Relaxed structures: Au3Sn on amorphous Al2O3

The learned potential PET-MAD made the oxide and the electrode by melting and quenching. DFT then relaxed the atoms toward forces of 0.1 eV/Å.

A periodic stack of oxide and electrode (Al58Au47O87Sn15), relaxed in r2SCAN:
207
Lattice="10.5 0 0 0 10.5 0 0 0 27.5215" pbc="T T T"
Al 9.929 3.54 0.331
O 1.949 6.162 0.461
O 6.972 5.897 0.597
Al 0.298 6.559 0.607
O 1.221 3.433 0.976
O 4.328 1.898 1.109
O 9.123 2.106 1.138
O 4.159 4.809 1.118
O 9.876 5.147 1.24
O 6.572 3.419 1.289
O 2.508 9.777 1.272
Al 4.941 0.095 1.388
O 6.724 0.413 1.353
Al 9.983 0.561 1.51
Al 7.446 1.959 1.686
Al 7.316 9.211 1.675
O 0.292 7.917 1.799
Al 4.903 3.373 1.905
Al 2.862 5.76 1.867
O 5.535 8.826 1.862
O 0.9 1.245 2.218
Al 1.844 8.551 2.34
O 8.988 9.817 2.318
Al 7 6.1 2.359
O 3.117 7.385 2.62
O 7.823 7.659 2.566
Al 1.373 3.069 2.703
Al 2.456 0.552 2.792
Al 9.601 4.922 2.982
O 4.224 0.208 3.073
Al 4.765 7.866 3.135
Al 9.463 8.101 3.08
O 2.164 4.849 3.229
O 7.884 4.813 3.2
O 5.497 6.26 3.269
O 7.473 2.066 3.403
O 2.628 2.187 3.573
O 10.37 3.471 3.599
O 5.329 3.617 3.6
O 9.977 6.414 3.689
O 1.598 9.691 3.697
Al 7.124 3.627 4.311
Al 4.902 0.008 4.721
Al 4.873 4.979 4.681
O 4.841 8.718 4.688
O 9.695 0.802 4.819
Al 7.936 1.166 4.848
O 9.88 8.523 4.789
Al 2.34 5.351 5.014
Al 0.355 9.947 5.032
Al 10.107 2.547 5.141
O 6.495 0.371 5.246
O 3.813 6.365 5.238
Al 2.777 2.385 5.325
Al 10.063 6.809 5.425
O 8.377 2.853 5.501
O 3.453 3.999 5.483
O 6.397 4.774 5.542
O 3.599 0.815 5.727
O 1.143 2.616 5.905
O 1.039 6.018 5.877
Al 4.519 7.726 6.135
O 8.702 6.329 6.301
O 1.128 10.043 6.522
Al 7.156 5.823 6.755
O 5.951 7.141 6.998
Al 2.743 10.259 6.976
O 3.642 8.785 7.176
Sn 5.361 2.36 8.192
Sn 1.386 4.354 8.256
Au 6.99 4.383 8.822
Sn 6.274 7.881 9.031
Au 2.853 1.112 9.093
Au 6.009 0.014 9.354
Au 8.689 9.418 9.382
Au 8.544 6.537 9.459
Au 8.054 1.772 9.685
Au 2.523 6.446 9.675
Sn 3.575 8.979 9.721
Au 3.549 3.693 9.786
Sn 0.289 0.621 9.945
Sn 9.512 4.013 9.934
Sn 0.304 7.853 10.266
Au 5.195 5.847 10.465
Au 5.872 2.997 11.223
Sn 1.757 4.449 11.743
Au 3.373 1.638 11.972
Au 5.954 0.344 12.181
Au 8.723 7.115 12.292
Au 0.856 9.654 12.318
Au 8.553 9.838 12.347
Au 6.086 8.054 12.356
Au 0.626 1.945 12.494
Au 3.583 9.47 12.463
Au 8.244 2.059 12.601
Au 3.606 6.738 12.636
Au 9.568 4.471 12.738
Au 6.747 5.227 12.711
Au 0.855 6.836 13.036
Au 4.199 4.068 13.247
Sn 5.94 2.134 14.397
Sn 2.442 2.589 14.843
Sn 7.783 6.955 14.898
Au 0.9 0.239 15.03
Au 2.565 8.452 15.011
Sn 8.56 0.237 15.054
Au 2.531 5.679 15.103
Au 4.059 0.324 15.199
Au 10.111 2.698 15.17
Au 7.643 4.076 15.269
Au 5.557 8.525 15.262
Au 5.347 5.64 15.411
Au 10.191 8.304 15.41
Au 10.147 5.526 15.546
Au 1.328 3.951 17.138
Sn 8.439 2.326 17.366
Sn 3.88 4.978 17.596
Sn 1.353 9.244 17.602
Au 3.406 2.261 17.9
Au 6.539 9.372 17.969
Au 3.883 10.092 18.023
Au 0.744 1.434 18.151
Au 5.996 1.471 18.194
Au 0.697 6.682 18.165
Au 8.583 7.385 18.164
Au 9.205 10.11 18.231
Au 5.998 6.802 18.325
Au 9.223 4.727 18.382
Au 6.3 4.133 18.503
Au 3.322 7.245 18.789
O 2.443 3.935 20.267
O 3.672 8.684 20.677
Al 8.664 4.419 20.905
O 7.034 5.066 20.935
O 6.728 10.227 21.015
O 8.216 2.628 21.143
Al 2.447 5.422 21.132
O 9.338 8.357 21.127
Al 1.594 2.753 21.178
O 10.487 3.6 21.303
Al 5.165 9.314 21.308
O 1.532 6.99 21.353
O 6.202 7.805 21.423
O 0.628 1.212 21.512
Al 7.74 8.784 21.508
Al 5.826 6.061 21.627
Al 7.113 1.352 21.72
O 4.079 5.744 21.736
Al 10.341 7.247 21.97
Al 9.653 2.062 22.075
O 9.516 5.669 22.052
Al 2.76 8.161 22.08
O 2.712 1.991 22.516
O 5.739 1.962 22.485
O 8.576 0.718 22.678
Al 1.619 0.615 22.844
O 1.849 4.85 22.841
O 1.691 9.362 22.795
O 4.523 9.942 22.785
Al 0.091 4.563 23.02
Al 4.279 2.283 23.305
O 7.702 8.743 23.306
O 6.183 6.03 23.442
O 10.08 2.934 23.587
Al 3.363 5.474 23.597
O 3.292 7.332 23.556
O 4.473 3.992 23.775
O 0.058 7.527 23.805
Al 6.636 7.607 24.104
Al 8.387 10.228 24.122
Al 6.078 4.493 24.345
O 0.843 0.408 24.44
O 7.457 3.389 24.411
Al 0.911 9.039 24.419
Al 5.143 10.227 24.362
O 6.795 0.241 24.738
O 9.894 5.107 24.682
O 4.333 1.28 24.841
O 5.297 8.497 24.878
Al 9.264 3.45 25.102
Al 9.49 6.752 25.069
O 9.539 9.328 25.154
Al 7.201 1.846 25.291
Al 3.72 7.571 25.35
O 8.915 1.439 25.409
O 3.228 5.8 25.369
O 7.679 7.011 25.435
O 2.328 8.829 25.74
Al 0.109 1.021 25.959
O 5.787 4.854 26.064
O 0.267 2.894 26.282
O 3.482 3.347 26.544
O 6.227 2.35 26.602
Al 4.534 1.818 26.663
O 10.034 7.307 26.72
O 1.865 1.055 26.752
O 8.566 3.937 26.752
Al 4.112 5.185 26.771
Al 9.234 8.926 26.841
O 4.755 7.056 26.866
Al 1.921 2.795 27.025
Al 6.562 7.185 26.954
Al 2.708 10.038 27.041
O 4.421 10.487 27.113
Al 6.907 4.19 27.262
O 10.123 10.368 27.393
O 7.616 8.627 27.503

A periodic stack of oxide and electrode (Al58Au47O87Sn15), relaxed in r2SCAN:
207
Lattice="10.5 0 0 0 10.5 0 0 0 28.1026" pbc="T T T"
Al 3.138 6.011 0.173
O 6.476 3.435 0.267
Al 0.625 0.568 0.393
O 9.27 4.613 0.374
Al 6.089 1.751 0.544
O 3.749 4.255 0.531
O 6.552 5.914 0.479
O 4.313 1.427 0.648
O 2.01 9.936 0.827
Al 3.838 10.193 0.827
O 1.383 6.036 0.897
Al 3.128 2.696 0.982
Al 1.383 7.969 1.015
Al 7.597 4.612 1.069
Al 5.973 7.563 1.131
O 10.082 8.297 1.214
Al 10.436 5.313 1.528
O 4.299 6.78 1.474
O 5.231 9.454 1.648
O 10.461 1.215 1.885
O 6.535 1.393 2.196
O 9.255 6.267 2.439
O 8.375 9.792 2.521
O 6.952 7.675 2.586
O 2.165 7.837 2.646
O 2.617 2.424 2.662
O 0.54 4.144 2.677
O 7.698 4.147 2.747
Al 6.598 10.138 2.685
Al 8.809 8.037 2.768
Al 0.837 2.426 2.871
Al 3.561 6.652 3.107
Al 9.531 0.459 3.352
Al 6.952 2.699 3.522
O 2.969 5.066 3.67
Al 8.371 5.54 3.855
O 8.216 1.499 4.029
O 5.186 3.01 4.037
Al 1.329 8.379 4.076
O 10.446 9.463 4.148
Al 3.362 3.262 4.151
O 0.25 1.556 4.253
Al 1.111 4.998 4.303
O 6.232 9.575 4.301
O 4.532 7.419 4.435
Al 6.46 7.669 4.403
O 8.513 7.467 4.508
O 6.677 5.832 4.577
O 9.784 4.912 4.751
O 1.232 6.773 4.852
O 2.495 9.283 5.018
O 1.722 3.477 5.102
O 7.32 3.318 5.372
O 3.678 1.808 5.548
Al 8.219 1.738 5.844
Al 0.693 2.188 5.829
Al 5.357 2.501 5.816
Al 3.715 8.208 5.801
Al 3.003 0.249 5.971
Al 6.674 4.85 6.03
Al 10.387 9.871 6.044
Al 6.211 9.907 6.057
O 8.895 0.15 6.212
O 6.453 1.152 6.267
O 6.836 8.217 6.286
O 1.276 0.575 6.447
Al 8.475 7.477 6.359
O 9.667 2.794 6.513
Al 9.586 4.586 6.491
O 4.441 9.712 6.451
O 10.207 8.161 6.618
O 5.284 4.039 6.736
O 8.15 5.67 6.733
Al 1.069 6.912 6.701
O 2.76 7.383 7.009
O 0.474 5.369 7.121
Sn 5.48 3.65 9.137
Sn 3.403 7.394 9.214
Au 8.472 7.573 9.488
Au 8.302 10.226 9.617
Au 0.093 5.04 9.679
Au 5.874 8.65 9.724
Au 7.863 4.995 9.811
Au 0.723 7.638 9.763
Au 5.892 1.015 9.895
Au 0.667 2.451 9.945
Au 2.795 4.868 9.867
Au 0.506 10.275 9.898
Au 8.416 2.35 10.045
Au 3.373 2.158 10.114
Au 3.247 9.886 10.188
Au 5.37 5.952 10.755
Au 7.381 9.12 12.069
Au 1.952 0.813 12.277
Au 4.373 3.835 12.336
Au 7.133 3.98 12.442
Sn 10.495 5.433 12.355
Au 4.456 8.27 12.444
Au 4.695 0.71 12.483
Au 2.669 6.102 12.517
Au 9.653 2.902 12.787
Au 9.847 10.494 12.774
Au 7.332 1.253 12.937
Sn 6.632 6.69 13.14
Sn 1.523 8.524 13.086
Au 1.852 3.522 13.374
Au 9.27 7.543 13.487
Au 4.208 2.385 14.615
Sn 0.802 1.151 14.885
Au 5.688 4.785 14.946
Au 8.006 9.646 14.869
Sn 5.028 9.779 14.861
Au 3.66 6.955 15.114
Sn 7.838 3.091 15.15
Au 0.581 7.213 15.591
Au 0.049 3.656 15.714
Au 8.753 5.733 15.655
Au 2.373 9.375 15.652
Au 6.451 7.436 15.878
Sn 2.832 4.477 15.97
Au 10.167 9.754 16.655
Au 7.208 1.088 16.779
Au 3.726 0.962 16.865
Au 5.058 3.318 17.453
Sn 4.509 6.299 17.74
Sn 7.725 9.015 17.72
Au 7.036 5.219 17.849
Au 1 5.384 17.76
Au 9.293 6.931 18.3
Au 1.369 8.071 18.298
Au 1.588 0.415 18.645
Au 9.459 1.212 18.564
Sn 3.813 9.063 18.849
Au 9.353 4.067 18.908
Au 6.038 0.046 19.227
Sn 7.022 2.703 19.366
Sn 3.884 1.864 19.555
Sn 1.466 3.464 19.699
Al 0.008 0.675 20.792
O 3.644 8.381 20.989
O 0.518 2.317 21.336
O 6.678 6.772 21.274
O 0.689 9.484 21.289
O 1.953 4.977 21.415
O 6.326 3.372 21.602
Al 5.062 7.567 21.674
Al 2.231 8.921 21.887
Al 6.196 5.075 21.952
O 4.572 5.794 21.995
O 9.765 7.047 22.003
O 9.313 0.291 22.067
Al 0.728 6.039 22.092
Al 8.035 6.938 22.404
Al 9.777 9.069 22.423
Al 3.316 4.649 22.614
O 1.84 7.346 22.689
O 7.01 0.735 22.873
Al 0.757 2.952 22.932
O 5.418 8.82 22.887
Al 6.107 2.261 23.077
O 8.128 8.541 23.089
O 2.491 3.104 23.162
O 0.245 4.702 23.333
O 7.375 5.516 23.308
O 2.605 10.045 23.253
Al 8.678 1.248 23.544
O 4.858 3.677 23.711
Al 6.951 9.697 23.749
O 4.698 1.105 23.827
O 0.009 1.661 23.931
O 7.673 2.817 24.009
O 0.095 9.283 23.983
Al 4.332 9.778 23.965
O 3.206 5.534 24.23
Al 3.577 2.325 24.33
Al 2.475 7.089 24.299
Al 1.223 0.177 24.386
Al 7.522 4.421 24.727
O 8.335 0.164 24.981
Al 0.174 5.235 25
O 3.468 8.354 24.978
O 0.915 6.828 25.148
O 2.225 1.41 25.226
O 5.857 9.58 25.166
Al 4.428 4.747 25.283
Al 0.092 8.415 25.508
O 9.017 4.928 25.573
O 3.575 3.297 25.908
O 6.155 4.608 25.871
O 1.341 9.614 26.052
O 0.794 4.055 26.227
Al 1.978 2.719 26.383
O 9.358 7.921 26.54
Al 8.454 0.826 26.594
Al 2.877 8.879 26.551
O 4.208 5.808 26.813
O 9.078 2.353 26.857
Al 9.612 3.908 26.908
Al 6.027 9.65 26.884
O 4.28 9.651 27.294
O 6.792 0.704 27.38
Al 5.481 4.794 27.625
O 2.462 7.663 27.708
O 9.599 10.414 27.69
O 1.705 2.079 28.036
O 7.041 8.576 27.97
Al 8.933 8.743 27.966

A periodic stack of oxide and electrode (Al58Au47O87Sn15), relaxed in r2SCAN:
207
Lattice="10.5 0 0 0 10.5 0 0 0 27.9487" pbc="T T T"
O 6.325 0.333 0.052
O 10.497 7.739 0.15
O 6.88 3.636 0.252
Al 6.136 9.129 0.303
Al 5.257 4.287 0.384
O 0.761 1.977 0.605
O 7.833 8.55 0.729
Al 0.944 3.732 0.799
Al 6.205 1.839 0.883
Al 2.804 5.63 0.97
O 4.696 8.884 1.244
O 0.853 9.891 1.171
Al 8.225 3.718 1.406
O 2.517 3.981 1.63
O 9.946 4.206 1.603
O 7.931 1.979 1.711
O 2.053 6.962 1.846
Al 0.676 8.191 1.898
Al 1.24 0.908 2
O 4.981 4.567 2.133
O 7.802 5.123 2.343
O 5.214 1.933 2.447
O 9.64 7.255 2.513
Al 8.046 8.071 2.482
O 2.789 1.392 2.646
O 6.407 7.354 2.606
Al 3.718 3.164 2.678
Al 4.849 8.206 2.816
Al 8.638 0.928 2.905
Al 6.216 5.599 2.901
Al 9.741 5.482 3.001
O 10.408 1.024 3.114
O 8.087 9.746 3.158
Al 4.293 0.731 3.372
O 0.977 5.432 3.649
O 3.971 6.903 3.627
Al 2.161 6.82 3.746
O 1.288 8.442 3.723
O 4.798 9.62 3.906
O 3.261 3.774 4.345
O 8.437 1.637 4.484
O 9.026 5.03 4.562
O 6.15 5.58 4.622
O 8.064 7.699 4.824
Al 10.373 1.296 4.922
O 4.2 1.46 4.952
Al 1.557 4.369 4.992
Al 8.174 9.409 4.965
O 0.352 2.994 5.103
Al 7.745 6.048 5.283
Al 0.809 9.226 5.295
O 1.499 0.409 5.435
Al 4.545 6.26 5.407
O 9.734 10.064 5.376
O 2.626 6.098 5.513
Al 4.377 3.155 5.707
Al 5.237 9.424 5.703
O 6.852 10.337 5.771
Al 7.427 1.622 5.912
Al 9.515 4.044 6.032
O 5.215 7.745 6.012
O 6.143 2.791 6.137
Al 2.984 0.955 6.189
O 0.51 5.002 6.447
O 4.754 4.796 6.535
O 0.935 8.02 6.479
O 7.908 5.025 6.731
O 3.967 10.098 6.736
O 8.81 2.451 6.801
O 3.159 2.567 6.922
Al 1.446 6.442 6.871
Al 6.363 4.272 7.213
Sn 3.419 3.537 8.837
Sn 4.164 9.81 8.842
Sn 8.821 1.979 8.913
Au 6.67 0.281 9.039
Au 1.714 0.604 9.139
Au 1.839 5.64 9.243
Au 1.706 8.359 9.243
Au 7.284 8.145 9.331
Au 6.18 2.968 9.441
Au 9.706 9.913 9.356
Au 6.314 5.651 9.501
Au 0.633 2.992 9.802
Sn 9.785 7.109 9.872
Au 4.304 7.437 10.048
Au 8.825 4.487 10.124
Sn 3.54 1.676 11.197
Au 6.415 1.221 11.762
Au 2.21 4.167 11.786
Au 3.274 9.519 11.857
Au 0.541 8.771 11.961
Au 6.036 9.017 12.073
Au 8.835 10.461 12.12
Au 0.111 5.812 12.268
Au 5.499 6.336 12.323
Au 9.679 2.876 12.443
Au 5.305 3.571 12.395
Au 8.496 7.655 12.415
Sn 2.72 6.876 12.545
Sn 7.775 4.87 12.713
Au 1.09 0.83 12.868
Au 3.088 2.546 13.94
Au 6.912 10.469 14.309
Au 3.992 10.218 14.54
Au 6.767 7.607 14.738
Au 1.542 8.87 14.683
Au 4.505 4.729 14.82
Au 10.009 4.707 14.91
Au 8.336 2.369 15.04
Au 3.95 7.431 15.023
Au 9.728 10.407 14.959
Sn 0.757 2.274 15.238
Au 9.677 7.476 15.305
Au 7.262 4.992 15.408
Sn 5.393 1.884 15.488
Sn 1.622 6.005 16.067
Sn 7.766 9.185 16.74
Sn 2.709 10.246 16.991
Au 6.634 3.188 17.468
Sn 4.907 5.345 17.513
Au 8.341 1.197 17.804
Au 4.434 7.969 17.793
Au 1.029 1.782 17.954
Au 4.107 1.851 18.014
Au 2.56 4.016 17.972
Au 10.307 9.845 18.024
Au 1.687 7.932 18.075
Au 5.835 10.295 18.216
Au 8.973 7.422 18.385
Au 0.417 5.627 18.591
Sn 9.447 3.437 18.793
Au 7.321 5.286 18.982
Sn 6.546 7.875 19.622
O 3.534 8.037 20.754
O 5.406 0.101 20.909
O 9.161 3.254 20.949
O 1.984 5.328 20.974
Al 7.73 4.153 21.322
Al 2.29 6.973 21.256
O 0.668 7.863 21.344
O 6.219 3.045 21.462
Al 4.242 9.444 21.491
O 1.13 2.536 21.603
O 2.667 10.412 21.591
O 10.392 0.276 21.834
Al 6.36 1.241 21.781
O 8.111 5.965 21.781
Al 9.427 7.225 21.871
Al 1.124 9.536 21.853
Al 9.921 2.062 22.001
O 3.515 2.993 22.022
Al 1.986 4.016 22.018
O 8.082 1.143 22.138
O 8.486 8.633 22.081
Al 2.466 1.531 22.22
Al 4.995 3.821 22.475
O 5.168 5.62 22.55
Al 8.886 10.178 22.624
Al 6.896 5.872 23.079
O 2.65 6.947 23.076
O 4.704 8.852 23.168
O 7.462 4.188 23.318
O 5.638 0.972 23.402
O 10.06 6.721 23.461
Al 4.413 7.056 23.577
O 1.117 9.148 23.6
O 10.016 2.78 23.701
O 1.963 4.168 23.834
O 1.87 1.236 23.871
Al 1.175 7.42 23.905
O 4.905 3.573 24.295
O 6.402 7.03 24.256
O 9.361 10.428 24.325
Al 8.583 3.447 24.507
Al 5.092 10.049 24.573
Al 0.658 0.039 24.689
Al 5.815 2.106 24.738
Al 1.183 2.686 24.731
Al 3.394 4.384 24.93
O 7.563 2.076 25.239
O 3.984 6.09 25.16
Al 9.6 6.337 25.152
O 6.848 9.747 25.219
O 9.065 4.766 25.513
O 0.801 6.753 25.518
Al 8.24 0.391 25.63
O 4.722 1.082 25.643
Al 6.985 8.011 25.557
O 4.072 8.952 25.646
O 0.395 1.547 25.864
O 2.674 3.123 25.967
O 8.659 7.652 25.997
O 1.091 9.612 26.164
Al 4.296 7.121 26.635
Al 2.75 9.397 26.725
Al 3.619 1.829 26.803
O 5.941 7.779 26.962
O 9.226 10.362 27.053
Al 1.171 6.861 27.197
O 2.722 7.687 27.297
Al 0.629 0.528 27.352
O 2.668 0.513 27.417
Al 9.135 8.637 27.489
O 1.409 5.221 27.789
O 4.269 5.666 27.828
O 4.64 2.69 27.934

A periodic stack of oxide and electrode (Al58Au47O87Sn15), relaxed in r2SCAN:
207
Lattice="10.5 0 0 0 10.5 0 0 0 28.7899" pbc="T T T"
Al 3.424 1.739 0.228
O 4.378 3.238 0.412
Al 8.929 5.831 0.414
O 5.345 8.049 0.407
O 4.722 0.431 0.47
O 7.046 2.101 0.466
Al 1.726 5.915 0.485
Al 4.072 9.297 0.61
O 8.376 4.148 0.698
Al 9.393 10.09 0.726
Al 6.463 0.493 0.756
Al 6.098 3.624 1.003
O 0.055 5.585 0.994
O 7.876 6.991 0.992
O 9.611 1.316 1.053
O 1.983 7.542 1.137
O 0.756 9.817 1.241
Al 0.959 1.109 1.542
Al 8.562 2.645 1.638
Al 6.303 6.994 1.601
O 5.469 5.368 1.687
O 2.625 1.798 2.066
O 2.197 5.005 2.07
O 8.936 9.386 2.242
O 3.555 9.436 2.298
O 6.33 10.345 2.464
Al 0.44 4.786 2.59
Al 3.897 5.275 2.596
O 7.03 2.966 2.692
O 10.132 3.168 2.663
Al 2.508 8.06 2.726
O 3.815 6.94 3.22
O 6.526 7.792 3.204
O 0.479 0.671 3.333
Al 7.564 9.331 3.359
Al 10.34 9.502 3.35
Al 4.736 10.249 3.393
Al 3.267 2.575 3.526
O 4.647 1.459 3.837
O 4.192 4.078 3.825
O 1.145 8.349 3.793
O 10.301 5.498 3.986
Al 6.344 2.104 4.077
Al 0.298 2.243 4.052
Al 5.129 7.54 4.317
O 1.793 3.119 4.426
O 8.932 9.124 4.56
O 7.379 0.798 4.708
O 4.788 9.164 4.719
O 5.476 6.155 5.327
O 6.184 3.202 5.437
O 9.947 1.924 5.502
O 2.044 6.241 5.539
Al 1.215 7.755 5.547
Al 9.869 5.561 5.639
Al 4.884 4.448 5.718
Al 1.994 4.509 5.76
Al 8.534 0.978 5.994
O 8.222 5.136 6.096
O 10.089 7.248 6.165
Al 8.849 8.513 6.217
O 1.386 9.293 6.331
O 3.436 3.968 6.484
O 0.341 4.284 6.503
Al 6.811 6.235 6.538
Al 7.291 3.723 6.699
O 7.366 7.825 6.713
O 9.236 10.126 6.954
O 8.325 2.394 7.184
Al 10.183 2.757 7.154
O 6.089 4.826 7.358
Al 0.508 10.243 7.461
O 0.8 1.488 7.742
Sn 3.291 8.757 8.757
Sn 2.19 2.264 9.308
Au 0.749 9.041 9.598
Au 1.832 4.968 9.771
Au 10.055 3.414 9.873
Au 4.205 0.547 9.983
Au 4.121 6.488 10.089
Sn 7.415 3.072 10.225
Sn 8.55 8.552 10.359
Au 5.731 8.766 10.433
Au 9.884 6.162 10.52
Au 7.01 6.251 10.462
Au 9.784 0.331 11.168
Au 6.646 0.76 11.366
Au 5.305 4.322 11.384
Au 1.917 7.335 11.443
Au 1.294 1.99 11.921
Sn 2.767 9.911 12.244
Sn 2.813 4.493 12.39
Au 4.176 2.028 12.703
Au 8.63 2.353 12.7
Au 0.066 4.403 13.019
Sn 7.94 5.702 13.031
Au 8.109 9.267 12.974
Au 10.342 7.217 13.236
Au 5.757 7.628 13.155
Au 0.317 9.896 13.672
Au 6.328 3.516 13.9
Au 5.866 0.179 14.011
Au 2.434 6.459 14.272
Au 0.451 1.942 14.537
Au 3.629 8.955 14.682
Sn 5.053 5.859 15.08
Au 8.815 3.674 15.328
Sn 3.376 1.222 15.358
Au 1.128 4.386 15.688
Sn 7.602 9.136 15.705
Au 9.645 6.397 15.872
Au 1.064 8.461 15.926
Au 7.198 1.629 16.135
Au 9.732 0.068 16.324
Au 4.975 3.382 16.285
Au 7.058 6.752 16.792
Au 5.253 10.275 16.822
Au 3.408 7.221 16.913
Au 1.366 1.746 17.22
Au 7.421 4.128 17.666
Au 2.954 4.486 17.81
Sn 10.138 3.874 17.97
Au 0.953 6.346 18.143
Au 2.806 9.872 18.116
Au 9.231 7.95 18.392
Au 3.972 1.907 18.469
Au 5.335 8.194 18.684
Au 9.36 1.43 18.844
Au 7.421 10.029 18.759
Au 6.614 2.156 19.421
Sn 6.704 5.937 19.512
Sn 0.455 9.645 19.468
Sn 3.207 6.624 19.753
Au 4.744 4.159 19.99
Sn 5.086 0.071 20.289
O 8.519 5.822 20.616
Al 9.453 7.27 21.214
O 0.204 8.537 21.39
Al 9.388 4.641 21.604
O 10.265 3.099 21.751
O 0.04 5.901 22.004
O 2.569 4.313 22.073
O 8.152 8.076 22.232
O 8.266 0.776 22.28
Al 4.288 5.11 22.39
O 5.974 6.131 22.368
O 1.738 1.309 22.549
Al 1.454 2.992 22.485
O 8.072 3.94 22.633
Al 8.929 2.286 22.683
Al 1.545 5.661 23.034
Al 0.843 8.772 22.989
Al 8.431 9.719 22.974
O 3.241 6.379 23.121
Al 6.679 7.566 23.331
O 2.466 9.362 23.261
Al 6.807 4.93 23.38
O 5.281 4.054 23.642
Al 2.81 0.658 23.731
O 10.058 9.698 23.768
O 1.075 7.257 23.948
O 5.068 8.137 23.946
O 1.052 4.03 23.974
Al 3.302 7.92 24.018
O 7.144 9.333 24.13
O 9.336 2.298 24.399
O 3.24 2.38 24.378
O 7.414 6.251 24.478
O 4.097 0.026 24.797
Al 4.915 2.801 24.941
Al 5.573 9.569 24.889
O 6.418 1.922 25.238
Al 2.438 3.806 25.348
Al 10.159 3.643 25.363
O 9.893 5.426 25.399
Al 10.212 9.728 25.521
Al 8.106 1.706 25.613
O 2.159 5.588 25.644
Al 0.656 6.694 25.676
O 9.779 7.967 25.807
O 2.985 8.161 25.769
Al 8.501 6.581 25.93
O 1.216 0.024 26.004
O 8.723 0.066 26.124
O 4.088 3.787 26.202
O 1.103 2.973 26.251
Al 3.439 9.892 26.502
O 8.745 3.043 26.605
O 5.239 9.315 26.648
Al 2.989 6.643 26.841
O 7.397 7.835 26.812
Al 1.623 1.46 26.987
O 4.776 6.404 26.997
O 3.356 1.138 27.145
Al 8.352 9.221 27.303
Al 5.739 7.783 27.415
O 8.593 5.643 27.48
O 1.252 7.095 27.523
Al 7.907 4.022 27.748
Al 4.517 4.571 27.745
O 6.242 4.33 28.041
O 9.963 9.125 28.099
O 2.84 9.235 28.147
O 2.98 5.365 28.228
Al 1.187 8.633 28.648
O 1.561 1.657 28.723
O 7.679 10.024 28.717
